Relaxed point defects in Ca2Zr3Ge4 (P41212)

Each is one defect in a periodic cell, named by the atoms that it adds and removes. Nearby atoms may have rearranged, and its site needn't be the most stable one. Unless it was free, the lattice is the bulk crystal's, which may come from another functional.

One Ca vacancy (Ca15Ge32Zr24), relaxed in r2SCAN:
71
Lattice="7.4961 7.4961 0 -7.4961 7.4961 0 0 0 13.7835" pbc="T T T"
Ca 3.789 6.329 0.408
Ca -3.704 6.325 0.456
Ge 1.54 4.082 0.912
Ge -1.481 8.514 0.934
Ge 6.006 8.522 0.919
Ge 1.558 11.563 0.926
Zr 0.03 6.372 1.726
Zr -3.776 10.122 1.697
Zr 3.724 10.11 1.698
Zr 0.028 13.863 1.74
Ge -2.263 4.76 2.526
Ge -5.297 7.822 2.525
Ge 2.206 7.814 2.503
Ge -2.267 12.268 2.508
Ca -0.041 2.575 2.989
Ca -0.037 10.076 2.988
Zr 2.451 5.05 3.432
Zr 2.441 12.544 3.45
Ca -2.575 7.539 3.901
Ca 4.912 7.539 3.896
Ge -0.339 5.293 4.352
Ge -4.765 9.759 4.375
Ge 2.726 9.759 4.38
Ge -0.325 12.794 4.368
Zr 1.116 7.471 5.117
Zr -2.628 3.762 5.203
Zr -6.374 7.476 5.151
Zr -2.614 11.265 5.186
Ge -1.032 1.476 5.976
Ge -4.079 5.947 5.979
Ge 3.413 5.939 5.962
Ge -1.018 8.978 5.983
Ca 1.162 3.692 6.435
Ca 1.157 11.196 6.45
Zr -1.305 6.189 6.891
Zr 6.166 6.187 6.902
Ca -3.783 8.667 7.35
Ca 3.683 8.642 7.381
Ge 1.465 6.463 7.723
Ge -1.542 3.419 7.834
Ge -6.006 6.486 7.813
Ge -1.563 10.922 7.816
Zr -3.726 4.859 8.593
Zr 3.74 4.924 8.63
Zr -0.041 1.116 8.656
Zr 0.02 8.595 8.673
Ge 2.255 2.738 9.403
Ge -2.184 7.16 9.42
Ge 2.224 10.259 9.431
Ge 5.322 7.121 9.452
Ca 0.107 4.974 9.907
Ca 0.045 12.411 9.889
Zr -2.437 9.945 10.337
Zr 5.024 9.924 10.349
Ca -4.91 7.455 10.788
Ge 0.319 2.211 11.257
Ge -2.714 5.221 11.26
Ge 4.776 5.239 11.271
Ge 0.328 9.695 11.27
Zr 6.369 7.52 12.04
Zr 2.62 3.724 12.085
Zr -1.145 7.515 12.053
Zr 2.62 11.214 12.086
Ge 1.057 6.038 12.801
Ge 4.088 9.038 12.839
Ge -3.419 9.05 12.855
Ge 1.026 13.515 12.851
Ca -1.157 3.8 13.325
Ca -1.161 11.296 13.328
Zr 1.328 8.772 13.738
Zr -6.186 8.801 13.779

One Zr vacancy (Ca16Ge32Zr23), relaxed in r2SCAN:
71
Lattice="7.4961 7.4961 0 -7.4961 7.4961 0 0 0 13.7835" pbc="T T T"
Zr 1.307 8.803 0
Ca -3.779 6.408 0.449
Ca 3.791 6.329 0.458
Ge 1.63 4.244 0.921
Ge -1.499 8.526 0.932
Ge 1.535 11.576 0.911
Ge 5.873 8.455 0.964
Zr -3.843 10.12 1.639
Zr 0.023 6.378 1.748
Zr 3.714 10.124 1.712
Zr 0.036 13.925 1.66
Ge -2.27 4.777 2.485
Ge 2.186 7.843 2.543
Ge -2.259 12.245 2.516
Ge -5.286 7.832 2.603
Ca -0.01 2.567 2.888
Ca -0.046 10.084 2.99
Zr -5.064 5.072 3.434
Zr 2.44 5.057 3.458
Ca -2.581 7.541 3.891
Ca 4.922 7.529 3.892
Ge -0.325 12.806 4.33
Ge -0.326 5.288 4.363
Ge -4.77 9.761 4.363
Ge 2.729 9.754 4.374
Zr -2.613 3.767 5.168
Zr -6.377 7.473 5.164
Zr 1.117 7.466 5.161
Zr -2.621 11.268 5.181
Ge -1.029 1.486 5.956
Ge -4.076 5.938 5.976
Ge 3.425 5.947 5.982
Ge -1.019 8.981 5.957
Ca 1.16 3.699 6.438
Ca 1.168 11.205 6.43
Zr -1.314 6.182 6.892
Zr 6.184 6.184 6.892
Ca -3.797 8.656 7.345
Ca 3.709 8.664 7.353
Ge -1.558 3.42 7.807
Ge -6.01 6.467 7.827
Ge 1.485 6.477 7.826
Ge -1.549 10.921 7.802
Zr -0.023 1.119 8.619
Zr -3.729 4.883 8.615
Zr 3.772 4.875 8.603
Zr -0.03 8.613 8.622
Ge 2.265 2.726 9.42
Ge -2.208 7.17 9.421
Ge 2.258 10.225 9.409
Ge 5.31 7.171 9.453
Ca 0.045 4.915 9.892
Ca 0.033 12.418 9.891
Zr -2.424 2.432 10.35
Zr -2.439 9.936 10.326
Ca 2.588 7.45 10.793
Ca -4.93 7.486 10.896
Ge 0.336 2.211 11.181
Ge 0.347 9.682 11.241
Ge -2.719 5.226 11.298
Ge 4.749 5.237 11.268
Zr -1.118 7.519 12.036
Zr 2.624 3.653 12.144
Zr 6.428 7.532 12.124
Zr 2.628 11.21 12.072
Ge 0.959 13.369 12.819
Ge 1.03 5.997 12.852
Ge 4.08 9.031 12.872
Ge -3.252 9.126 12.863
Ca -1.088 3.717 13.335
Ca -1.167 11.287 13.325

One Ge vacancy (Ca16Ge31Zr24, net moment 2.6 μB), relaxed in r2SCAN:
71
Lattice="7.4961 7.4961 0 -7.4961 7.4961 0 0 0 13.7835" pbc="T T T"
Zr 1.286 1.295 0.014
Ca -3.728 6.311 0.444
Ca 3.775 6.32 0.436
Ge -1.499 8.504 0.944
Ge 6.009 8.487 0.939
Ge 1.531 11.538 0.926
Ge 1.535 4.038 0.96
Zr 0.029 6.354 1.714
Zr 3.717 10.098 1.701
Zr 0.02 13.823 1.735
Zr -3.83 10.045 1.763
Ge -2.254 4.746 2.493
Ge -5.317 7.791 2.539
Ge 2.205 7.816 2.51
Ge -2.307 12.228 2.51
Ca -0.024 2.561 2.997
Ca -0.049 10.065 3.005
Zr 2.452 5.127 3.425
Zr 2.458 12.52 3.447
Ca -2.571 7.505 3.862
Ca 4.925 7.535 3.886
Ge -0.28 5.28 4.367
Ge 2.744 9.768 4.391
Ge -0.314 12.778 4.379
Zr -6.349 7.416 5.126
Zr -2.58 3.778 5.173
Zr 1.13 7.492 5.153
Zr -2.593 11.316 5.201
Ge -0.961 1.485 5.925
Ge -1.053 8.99 5.919
Ge 3.413 5.947 5.971
Ge -4.047 5.959 5.963
Ca 1.2 3.721 6.445
Ca 1.177 11.204 6.451
Zr -1.292 6.202 6.885
Zr -1.281 13.69 6.878
Ca 3.73 8.683 7.325
Ca -3.772 8.657 7.397
Ge -1.522 3.446 7.805
Ge -5.998 6.488 7.822
Ge 1.485 6.497 7.819
Ge -1.55 10.934 7.823
Zr -0.009 1.142 8.616
Zr -3.714 4.887 8.597
Zr 3.779 4.89 8.592
Zr -0.035 8.647 8.626
Ge 2.261 2.741 9.423
Ge -2.194 7.18 9.426
Ge 5.299 7.196 9.401
Ge 2.266 10.239 9.391
Ca 0.043 4.927 9.891
Ca 0.035 12.428 9.891
Zr -2.445 2.453 10.326
Zr -2.453 9.958 10.352
Ca -4.922 7.462 10.798
Ca 2.577 7.467 10.773
Ge 0.316 2.198 11.263
Ge -2.738 5.234 11.27
Ge 4.749 5.229 11.278
Ge 0.304 9.708 11.256
Zr -1.145 7.529 12.05
Zr 6.346 7.521 12.037
Zr 2.594 3.728 12.09
Zr 2.604 11.22 12.072
Ge 1.003 6.023 12.826
Ge 0.997 13.502 12.839
Ge 4.06 9.045 12.853
Ge -3.444 9.052 12.892
Ca -1.174 3.781 13.338
Ca -1.197 11.272 13.347
Zr 1.289 8.8 13.775
